Relaxed surfaces of GaFe4B4 (Immm)

Miller indices refer to the conventional cell with roughly a = 2.9 Å, b = 18.4 Å, c = 2.9 Å. A slab's termination, or an adsorbate's site, needn't be the most stable one. Unless it was free, the lattice is the bulk crystal's, which may come from another functional.

A (010) slab (16 B, 16 Fe and 4 Ga atoms, net moment 29.9 μB), relaxed in r2SCAN:
36
Lattice="4.1103 0 0 0.0427 4.11 0 0 0 32.6386" pbc="T T F"
Ga 0 0 7.035
Fe 2.055 0 8.709
Fe 0.021 2.055 8.709
B 2.076 2.055 9.201
B 0 0 9.298
B 1.05 1.039 10.246
B 3.103 3.071 10.246
Fe 3.088 1.033 10.92
Fe 1.065 3.077 10.92
Fe 1.039 1.029 12.465
Fe 3.114 3.081 12.465
B 3.092 1.029 13.12
B 1.061 3.081 13.12
B 2.055 0 14.083
B 0.021 2.055 14.083
Fe 0 0 14.704
Fe 2.076 2.055 14.708
Ga 2.055 0 16.319
Ga 0.021 2.055 16.319
Fe 0 0 17.93
Fe 2.076 2.055 17.934
B 2.055 0 18.555
B 0.021 2.055 18.555
B 3.095 1.026 19.518
B 1.058 3.084 19.518
Fe 1.037 1.026 20.174
Fe 3.116 3.084 20.174
Fe 3.099 1.022 21.719
Fe 1.054 3.088 21.719
B 1.027 1.016 22.393
B 3.126 3.094 22.393
B 2.076 2.055 23.341
B 0 0 23.438
Fe 2.055 0 23.93
Fe 0.021 2.055 23.93
Ga 2.076 2.055 25.604

A (010) slab (8 B, 8 Fe and 2 Ga atoms, net moment 15 μB), relaxed in r2SCAN with the first 8 atoms held:
18
Lattice="2.8913 0 0 0 2.9214 0 0 0 31.0286" pbc="T T F"
B 0 1.461 11.511
B 0 0 12.476
Fe 1.446 1.461 13.099
Ga 0 0 14.709
Fe 1.446 1.461 16.319
B 0 0 16.943
B 0 1.461 17.908
Fe 1.446 0 18.55
Fe 0 0 7.206
B 1.446 1.461 7.554
B 1.446 0 8.643
Fe 0 1.461 9.318
Fe 1.446 0 10.856
Fe 0 1.461 20.116
B 1.446 0 20.758
B 1.446 1.461 21.737
Fe 0 0 22.344
Ga 1.446 1.461 24.084

A (121) slab (24 B, 24 Fe and 6 Ga atoms, net moment 46.8 μB), relaxed in r2SCAN:
54
Lattice="4.1103 0 0 -0.0213 9.4749 0 0 0 25.1393" pbc="T T F"
B -0.005 6.481 7.122
Ga 0.077 8.645 7.232
B 3.133 2.533 7.252
Fe 2.135 7.102 7.352
Fe 1.121 3.121 7.467
B 1.087 5.28 7.602
Fe 3.16 4.609 7.717
B 0.075 1.29 7.817
Fe 2.166 0.683 7.875
B 2.098 5.939 9.025
B 1.064 1.965 9.185
Fe 0.078 6.541 9.261
Fe 3.144 2.649 9.398
Ga 2.109 8.149 9.602
Fe 1.081 4.158 9.708
Fe 0.061 0.272 9.908
B 3.138 4.799 9.868
B 2.114 0.848 10.028
B 0.06 5.505 11.096
B 3.149 1.568 11.248
Fe 2.126 6.096 11.237
Fe 1.095 2.205 11.381
Ga 0.066 7.691 11.561
Fe 3.156 3.705 11.74
B 1.1 4.338 11.885
Fe 2.116 9.287 11.906
B 0.083 0.401 12.039
B 2.143 5.063 13.1
Fe 0.089 5.651 13.233
B 1.125 1.126 13.254
Fe 3.18 1.758 13.399
Ga 2.139 7.247 13.578
Fe 1.131 3.258 13.758
B 3.187 3.895 13.891
Fe 0.079 8.843 13.902
B 2.144 9.434 14.043
B 0.112 4.615 15.111
Fe 2.165 5.191 15.231
B 3.198 0.665 15.271
Fe 1.144 1.306 15.431
Ga 0.095 6.79 15.537
Fe 3.192 2.815 15.741
Fe 2.127 8.397 15.878
B 1.161 3.499 15.954
B 0.107 8.999 16.114
B 2.151 4.174 17.323
Fe 0.059 4.781 17.264
Fe 3.177 0.854 17.422
B 1.138 0.184 17.538
Fe 1.105 2.343 17.673
Fe 0.07 7.836 17.787
B 3.203 2.931 17.887
Ga 2.127 6.294 17.907
B 2.209 8.457 18.017

A (101) slab (20 B, 20 Fe and 5 Ga atoms, net moment 40.4 μB), relaxed in r2SCAN with the first 18 atoms held:
45
Lattice="4.1103 0 0 -2.0551 9.2493 0 0 0 23.3876" pbc="T T F"
Ga 2.076 0 10.153
Fe 0.021 1.61 10.153
B 2.076 2.233 10.153
B 0.021 7.016 10.153
Fe 2.076 7.639 10.153
B 3.115 3.198 11.18
Fe 1.06 3.84 11.18
Fe -0.996 5.409 11.18
B 1.06 6.051 11.18
Ga 0.043 0 12.208
Fe 2.098 1.61 12.208
B 0.043 2.233 12.208
B 2.098 7.016 12.208
Fe 0.043 7.639 12.208
B 1.081 3.198 13.235
Fe 3.136 3.84 13.235
Fe 1.081 5.409 13.235
B -0.974 6.051 13.235
B 3.098 3.266 7.055
B 1.043 5.983 7.055
Fe 1.088 3.896 7.158
Fe -0.967 5.353 7.158
Ga 0.059 0 7.892
B 0.049 2.19 7.877
B 2.104 7.059 7.877
Fe 2.127 1.624 8.067
Fe 0.072 7.625 8.067
B 1.029 3.137 9.09
B -1.027 6.113 9.09
Fe 3.116 3.851 9.154
Fe 1.061 5.398 9.154
Ga 2.109 0 14.136
Fe 0.033 1.643 14.22
Fe 2.088 7.606 14.22
B 2.122 2.273 14.305
B 0.067 6.976 14.305
Fe 1.046 3.84 15.306
Fe -1.009 5.41 15.306
B 3.125 3.205 15.537
B 1.07 6.045 15.537
Fe 2.064 1.435 16.192
Fe 0.009 7.815 16.192
B 0.072 2.116 16.292
B 2.127 7.133 16.292
Ga 0.021 0 16.751
